Relaxed surfaces of VInCl3 (P63cm)

Miller indices refer to the conventional cell with roughly a = 11.9 Å, c = 6.0 Å. A slab's termination, or an adsorbate's site, needn't be the most stable one. Unless it was free, the lattice is the bulk crystal's, which may come from another functional.

A (11-20) slab (36 Cl, 12 In and 12 V atoms), relaxed in r2SCAN+rVV10 with the first 24 atoms held:
60
Lattice="5.9346 0 0 0 20.5528 0 0 0 24.4739" pbc="T T F"
Cl 3.802 5.133 10.24
Cl 3.846 15.421 10.241
Cl 3.802 1.732 10.264
Cl 4.515 8.575 10.251
Cl 4.515 11.976 10.253
Cl 3.846 18.822 10.263
Cl 0.835 3.412 11.234
Cl 1.548 10.278 11.234
Cl 0.879 17.14 11.234
In 1.129 20.549 11.229
In 1.129 6.836 11.261
In 1.129 13.72 11.255
Cl 4.515 0.001 13.24
In 4.097 3.444 13.219
Cl 3.846 6.863 13.24
In 4.097 10.273 13.245
Cl 3.802 13.688 13.24
In 4.097 17.112 13.213
Cl 1.548 1.7 14.22
Cl 0.879 5.144 14.232
Cl 0.879 8.545 14.211
Cl 0.835 12.008 14.21
Cl 0.835 15.409 14.234
Cl 1.548 18.852 14.223
Cl 3.811 3.426 7.313
Cl 4.504 10.281 7.316
Cl 3.853 17.137 7.313
In 4.149 6.841 7.7
In 4.173 13.68 7.705
In 3.973 20.536 7.734
Cl 0.839 1.693 8.313
Cl 0.838 5.168 8.326
Cl 1.541 8.534 8.332
Cl 1.542 12.019 8.331
Cl 0.88 15.386 8.324
Cl 0.883 18.86 8.313
V 2.313 3.426 9.24
V 5.307 3.426 9.242
V 0.065 10.276 9.245
V 3.008 10.275 9.246
V 2.356 17.125 9.24
V 5.349 17.126 9.242
V 0.041 0 15.228
V 3.033 0 15.229
V 5.323 6.85 15.234
V 2.382 6.85 15.232
V 2.339 13.703 15.232
V 5.28 13.703 15.234
Cl 4.509 1.742 16.143
Cl 3.848 5.109 16.15
Cl 3.805 15.444 16.148
Cl 4.509 18.81 16.142
Cl 3.85 8.583 16.162
Cl 3.806 11.97 16.162
In 1.012 10.28 16.739
In 1.2 3.425 16.768
In 1.186 17.136 16.772
Cl 1.537 -0.001 17.158
Cl 0.886 6.853 17.161
Cl 0.843 13.696 17.161

A (10-10) slab (36 Cl, 12 In and 12 V atoms), relaxed in r2SCAN+rVV10 with the first 36 atoms held:
60
Lattice="5.9346 0 0 0 11.8661 0 0 0 35.1012" pbc="T T F"
V 0.056 0 12.412
V 3.023 0 12.412
Cl 4.515 1.963 12.414
In 1.129 3.975 12.409
In 4.097 7.891 12.409
Cl 1.548 9.903 12.414
Cl 1.548 0.983 14.112
Cl 3.802 4.939 14.144
Cl 0.835 6.927 14.144
Cl 4.515 10.883 14.112
Cl 0.835 3.97 15.824
V 2.325 5.933 15.838
V 5.292 5.933 15.838
Cl 3.802 7.896 15.824
In 4.097 1.985 15.856
In 1.129 9.882 15.856
Cl 3.802 4.963 17.545
Cl 0.835 6.903 17.545
Cl 0.879 0.971 17.556
Cl 3.846 10.895 17.556
In 1.129 3.943 19.248
In 4.097 7.923 19.248
V 2.368 0 19.263
V 5.335 0 19.263
Cl 3.846 1.964 19.275
Cl 0.879 9.903 19.275
Cl 0.879 0.992 20.957
Cl 4.515 4.953 20.987
Cl 1.548 6.914 20.987
Cl 3.846 10.874 20.957
In 4.097 1.958 22.685
Cl 1.548 3.97 22.69
V 0.056 5.933 22.688
V 3.023 5.933 22.688
Cl 4.515 7.897 22.69
In 1.129 9.908 22.685
Cl 3.997 4.865 7.332
Cl 1.03 7.001 7.332
V 2.513 5.93 8.942
V 5.48 5.936 8.942
Cl 1.023 3.959 9.035
Cl 3.99 7.907 9.035
In 4.167 2.422 9.142
In 1.2 9.443 9.141
Cl 1.544 1.003 10.728
Cl 3.994 4.941 10.685
Cl 1.026 6.924 10.685
Cl 4.512 10.863 10.728
Cl 0.98 0.993 24.417
Cl 4.512 4.929 24.372
Cl 1.544 6.938 24.372
Cl 3.947 10.873 24.417
In 1.176 3.511 25.965
In 4.143 8.355 25.964
Cl 3.944 1.974 26.063
Cl 0.977 9.892 26.064
V 5.434 0.003 26.158
V 2.467 11.863 26.158
Cl 0.985 1.067 27.769
Cl 3.952 10.799 27.769

A (41-50) slab (90 Cl, 30 In and 30 V atoms), relaxed in r2SCAN+rVV10 with the first 66 atoms held:
150
Lattice="5.9346 0 0 0 54.3775 0 0 0 27.2491" pbc="T T F"
V 0.056 0 11.382
V 3.023 0 11.382
V 2.368 18.126 11.382
V 5.335 18.126 11.382
V 2.325 36.252 11.382
V 5.292 36.252 11.382
Cl 3.802 38.182 11.739
Cl 4.515 1.928 11.754
Cl 4.515 11.011 11.769
Cl 3.846 20.052 11.765
Cl 3.846 29.147 11.765
Cl 3.802 47.248 11.774
In 1.129 3.904 12.13
Cl 1.548 12.937 12.139
In 1.129 22 12.112
Cl 0.879 31.054 12.132
In 1.129 40.126 12.146
Cl 0.835 49.2 12.149
In 4.097 7.75 12.87
Cl 3.846 16.831 12.858
In 4.097 25.909 12.864
Cl 3.802 34.977 12.875
In 4.097 44.023 12.896
Cl 4.515 53.091 12.865
Cl 1.548 0.644 13.237
Cl 0.879 18.78 13.233
Cl 0.835 36.881 13.242
Cl 0.835 45.979 13.24
Cl 1.548 9.724 13.255
Cl 0.879 27.848 13.265
V 0.056 11.652 13.624
V 3.023 11.652 13.624
V 2.368 29.778 13.624
V 5.335 29.778 13.624
V 2.325 47.904 13.624
V 5.292 47.904 13.624
Cl 3.802 4.523 14.016
Cl 4.515 13.58 13.997
Cl 4.515 22.663 14.011
Cl 3.846 31.704 14.008
Cl 3.846 40.799 14.007
Cl 3.802 49.835 13.982
Cl 0.835 6.475 14.392
In 1.129 15.556 14.372
Cl 1.548 24.589 14.382
In 1.129 33.653 14.355
Cl 0.879 42.707 14.374
In 1.129 51.778 14.389
In 4.097 1.298 15.139
Cl 4.515 10.366 15.108
In 4.097 19.402 15.112
Cl 3.846 28.483 15.101
In 4.097 37.562 15.107
Cl 3.802 46.629 15.118
Cl 0.835 3.253 15.482
Cl 1.548 12.296 15.479
Cl 1.548 21.376 15.497
Cl 0.879 30.433 15.476
Cl 0.879 39.5 15.508
Cl 0.835 48.533 15.484
V 2.325 5.179 15.867
V 5.292 5.179 15.867
V 0.056 23.305 15.867
V 3.023 23.305 15.867
V 2.368 41.43 15.867
V 5.335 41.43 15.867
Cl 3.955 5.721 7.315
Cl 4.228 23.847 7.308
Cl 4.401 41.967 7.33
Cl 0.988 7.816 7.7
Cl 1.26 25.949 7.696
Cl 1.434 44.059 7.713
In 4.139 2.938 8.644
In 4.177 39.183 8.649
In 4.093 21.074 8.65
Cl 0.98 4.521 8.831
Cl 1.267 22.651 8.815
Cl 1.444 40.767 8.853
V 2.474 6.47 9.093
V 5.434 6.475 9.094
V 2.748 24.603 9.086
V 5.709 24.599 9.085
V 2.923 42.722 9.11
V 5.883 42.715 9.108
Cl 3.948 8.405 9.541
Cl 4.234 26.534 9.529
Cl 3.851 17.421 9.568
Cl 3.809 35.54 9.571
Cl 4.41 44.651 9.556
Cl 4.506 53.67 9.569
Cl 1.545 1.322 9.948
In 1.164 9.867 9.884
Cl 0.878 19.446 9.946
In 1.129 27.988 9.894
Cl 0.836 37.57 9.946
In 1.221 46.114 9.885
Cl 3.95 5.183 10.626
Cl 4.231 23.316 10.621
Cl 4.411 41.436 10.643
In 4.112 14.576 10.926
In 4.202 50.832 10.924
Cl 0.984 7.139 10.986
Cl 1.263 25.259 10.981
In 3.95 32.708 10.96
Cl 1.442 43.382 11
Cl 0.88 16.167 11.09
Cl 0.837 34.295 11.078
Cl 1.543 52.418 11.094
Cl 3.805 7.138 16.157
Cl 4.511 25.264 16.155
Cl 4.414 34.303 16.248
Cl 3.849 43.387 16.171
In 1.124 8.729 16.328
Cl 3.926 16.165 16.263
In 1.246 26.851 16.319
In 0.989 44.974 16.29
Cl 4.221 52.422 16.266
Cl 0.958 18.123 16.623
Cl 1.449 36.244 16.604
Cl 1.255 54.367 16.626
Cl 3.803 3.858 17.303
Cl 4.513 21.983 17.3
Cl 3.846 40.113 17.303
In 4.118 13.437 17.368
In 4.202 31.569 17.359
In 4.082 49.692 17.353
Cl 0.841 5.884 17.681
Cl 0.957 14.901 17.706
Cl 1.539 24.013 17.679
Cl 1.447 33.031 17.694
Cl 0.884 42.141 17.678
Cl 1.258 51.148 17.717
V 2.92 34.967 18.141
V 5.895 34.96 18.139
V 2.443 16.83 18.154
V 5.417 16.836 18.156
V 2.733 53.083 18.162
V 5.707 53.079 18.161
Cl 4.226 0.653 18.431
Cl 3.923 18.784 18.415
Cl 4.416 36.915 18.397
In 1.111 2.232 18.599
In 1.16 20.366 18.608
In 1.225 38.498 18.596
Cl 3.931 15.49 19.549
Cl 4.406 33.622 19.534
Cl 4.219 51.734 19.551
Cl 0.964 17.584 19.933
Cl 1.439 35.715 19.918
Cl 1.252 53.835 19.938

A (21-30) slab (54 Cl, 18 In and 18 V atoms), relaxed in r2SCAN+rVV10 with the first 44 atoms held:
90
Lattice="5.9346 0 0 0 31.3949 0 0 0 28.7718" pbc="T T F"
In 4.097 7.458 11.788
Cl 1.548 12.696 11.806
V 2.368 17.94 11.798
V 5.335 17.94 11.798
In 1.129 28.392 11.813
Cl 0.835 25.025 12.434
Cl 3.802 4.1 12.462
Cl 1.548 9.357 12.451
Cl 3.846 19.791 12.452
In 4.097 0.748 13.112
Cl 0.835 5.978 13.112
V 0.056 11.212 13.092
V 3.023 11.212 13.092
Cl 3.846 16.448 13.074
In 1.129 21.67 13.074
Cl 0.835 2.634 13.731
Cl 4.515 13.067 13.737
Cl 0.879 18.323 13.724
Cl 3.846 28.793 13.751
V 2.325 4.485 14.387
V 5.292 4.485 14.387
Cl 4.515 9.727 14.377
In 1.129 14.97 14.39
In 4.097 25.432 14.377
Cl 0.879 30.629 14.387
Cl 3.802 6.345 15.017
Cl 1.548 11.585 15.02
Cl 4.515 22.055 15.048
Cl 0.879 27.293 15.051
Cl 3.802 3.01 15.683
In 1.129 8.21 15.697
In 4.097 18.67 15.672
Cl 1.548 23.908 15.69
V 2.368 29.152 15.682
V 5.335 29.152 15.682
Cl 0.835 4.842 16.318
Cl 3.802 15.313 16.346
Cl 1.548 20.569 16.335
Cl 3.846 31.004 16.336
In 1.129 1.488 16.958
In 4.097 11.96 16.996
V 0.056 22.425 16.977
V 3.023 22.425 16.977
Cl 3.846 27.66 16.958
Cl 4.387 30.888 7.299
Cl 1.42 1.511 7.956
In 4.14 27.865 8.258
Cl 3.81 24.247 8.588
Cl 1.431 29.497 8.645
Cl 0.836 26.189 9.245
V 2.914 31.388 9.161
V 5.864 31.38 9.158
In 3.966 21.108 9.616
Cl 4.395 1.857 9.864
Cl 3.851 17.534 9.899
Cl 0.837 22.776 9.9
In 1.199 3.197 10.35
V 2.313 24.663 10.471
V 5.305 24.665 10.473
Cl 4.397 29.917 10.515
Cl 0.882 19.451 10.553
In 4.121 14.383 10.886
Cl 1.428 0.405 11.121
Cl 3.799 26.526 11.127
Cl 4.506 10.748 11.197
Cl 0.88 16.049 11.231
Cl 3.805 23.19 11.801
Cl 0.833 17.194 16.997
Cl 4.512 24.316 17.541
Cl 0.83 13.842 17.628
Cl 0.886 29.614 17.579
Cl 4.208 8.559 17.669
In 1.243 25.974 17.888
Cl 4.512 20.901 18.207
Cl 1.241 10.44 18.279
V 2.335 15.697 18.301
V 5.28 15.698 18.303
In 4.061 5.772 18.424
Cl 1.244 7.1 18.933
Cl 3.803 17.589 18.863
Cl 1.539 22.833 18.875
In 1.14 19.257 19.194
Cl 3.801 14.17 19.528
V 2.715 8.972 19.636
V 5.698 8.967 19.634
Cl 4.214 10.853 20.163
Cl 0.841 16.106 20.189
In 1.071 12.489 20.51
Cl 4.205 7.442 20.833
Cl 1.238 9.467 21.495
